Relaxed crystal structures

BaI4 (Cm), relaxed in r2SCAN+rVV10:
{"group": "Cm", "cell": {"a": 11.715, "b": 4.902, "c": 10.701, "beta": 133.04}, "sites": [["Ba", "2a", 0, 0, 0], ["I", "2a", 0.3174, 0, 1.0357], ["I", "2a", 0.754, 0, 0.3154], ["I", "2a", 0.0853, 0, 0.5029], ["I", "2a", 0.4292, 0, 0.7185]]}

BaI3Br (Cm), relaxed in r2SCAN+rVV10:
{"group": "Cm", "cell": {"a": 10.887, "b": 4.909, "c": 10.108, "beta": 129.76}, "sites": [["Ba", "2a", 0, 0, 0], ["Br", "2a", 0.3211, 0, 0.0261], ["I", "2a", 0.7588, 0, 0.3062], ["I", "2a", 0.0987, 0, 0.4949], ["I", "2a", 0.4523, 0, 0.7184]]}

BaI3Br (P21), relaxed in r2SCAN+rVV10:
{"group": "P2_1", "cell": {"a": 5.248, "b": 9.84, "c": 8.411, "beta": 101.46}, "sites": [["Ba", "2a", 0.7428, 0, -0.0363], ["Br", "2a", 0.2229, 0.8087, 0.8782], ["I", "2a", 0.3549, 0.0052, 0.2774], ["I", "2a", 0.7577, 0.1004, 0.5347], ["I", "2a", 0.1891, 0.2, 0.7911]]}

BaI4 (Cmcm), relaxed in r2SCAN+rVV10:
{"group": "Cmcm", "cell": {"a": 5.575, "b": 11.077, "c": 13.802}, "sites": [["Ba", "4c", 0, 0.1735, 0.25], ["I", "4a", 0, 0, 0], ["I", "4c", 0, 0.4836, 0.25], ["I", "8f", 0, 0.2356, 0.5999]]}

BaI4 (C2/m), relaxed in r2SCAN+rVV10:
{"group": "C2/m", "cell": {"a": 10.129, "b": 5.577, "c": 8.366, "beta": 95.09}, "sites": [["Ba", "2a", 0, 0, 0], ["I", "4i", 0.1118, 0, 0.4158], ["I", "4i", 0.3471, 0, 0.1607]]}

Ba2SnI6 (P-3), relaxed in r2SCAN+rVV10:
{"group": "P-3", "cell": {"a": 8.656, "c": 5.609}, "sites": [["Ba", "2d", "1/3", "2/3", 0.2413], ["Sn", "1a", 0, 0, 0], ["I", "6g", 0.0897, 0.3712, 0.7495]]}

Ba2GeI6 (P-3), relaxed in r2SCAN+rVV10:
{"group": "P-3", "cell": {"a": 8.317, "c": 5.847}, "sites": [["Ba", "2d", "1/3", "2/3", 0.2368], ["Ge", "1a", 0, 0, 0], ["I", "6g", 0.0967, 0.3598, 0.7526]]}

BaI4 (Cm), relaxed in r2SCAN:
{"group": "Cm", "cell": {"a": 11.89, "b": 4.938, "c": 11.082, "beta": 133.03}, "sites": [["Ba", "2a", 0, 0, 0], ["I", "2a", 0.3122, 0, 0.0282], ["I", "2a", 0.747, 0, 0.3103], ["I", "2a", 0.076, 0, 0.5019], ["I", "2a", 0.4167, 0, 0.7185]]}

BaAuI3 (Cm), relaxed in r2SCAN:
{"group": "Cm", "cell": {"a": 12.105, "b": 4.894, "c": 11.442, "beta": 137.5}, "sites": [["Ba", "2a", 0, 0, 0], ["I", "2a", 0.3027, 0, 0.0134], ["I", "2a", 0.7748, 0, 0.3243], ["Au", "2a", 0.079, 0, 0.5074], ["I", "2a", 0.3862, 0, 0.7018]]}

BaI4 (P21), relaxed in r2SCAN+rVV10:
{"group": "P2_1", "cell": {"a": 9.456, "b": 4.987, "c": 9.31, "beta": 96.8}, "sites": [["Ba", "2a", 0.7557, 0, 0.872], ["I", "2a", 0.8699, 0.4899, 0.112], ["I", "2a", 0.8892, 0.5144, 0.6445], ["I", "2a", 0.4857, 0.496, 0.8206], ["I", "2a", 0.6857, 0.2435, 0.447]]}

BaI4 (P21), relaxed in r2SCAN:
{"group": "P2_1", "cell": {"a": 9.632, "b": 5.041, "c": 9.625, "beta": 98.25}, "sites": [["Ba", "2a", 0.7594, 0, 0.8704], ["I", "2a", 0.8698, 0.4914, 0.1049], ["I", "2a", 0.8793, 0.5047, 0.645], ["I", "2a", 0.4881, 0.5046, 0.8222], ["I", "2a", 0.6819, 0.2482, 0.4368]]}

BaI4 (P21/c), relaxed in r2SCAN+rVV10:
{"group": "P2_1/c", "cell": {"a": 9.448, "b": 4.99, "c": 18.598, "beta": 96.94}, "sites": [["Ba", "4e", 0.7538, 0.2624, 0.4372], ["I", "4e", 0.8716, 0.7356, 0.057], ["I", "4e", 0.8892, 0.7756, 0.3233], ["I", "4e", 0.4844, 0.7478, 0.4098], ["I", "4e", 0.6874, 0.4987, 0.2255]]}

BaI4 (P-1), relaxed in r2SCAN+rVV10:
{"group": "P-1", "cell": {"a": 9.659, "b": 4.97, "c": 9.062, "alpha": 92.17, "beta": 95.79, "gamma": 90.03}, "sites": [["Ba", "2i", 0.7554, 0.2799, 0.8741], ["I", "2i", 0.8715, 0.7944, 0.1201], ["I", "2i", 0.8977, 0.7627, 0.6462], ["I", "2i", 0.4904, 0.7755, 0.8163], ["I", "2i", 0.6981, 0.4741, 0.4523]]}
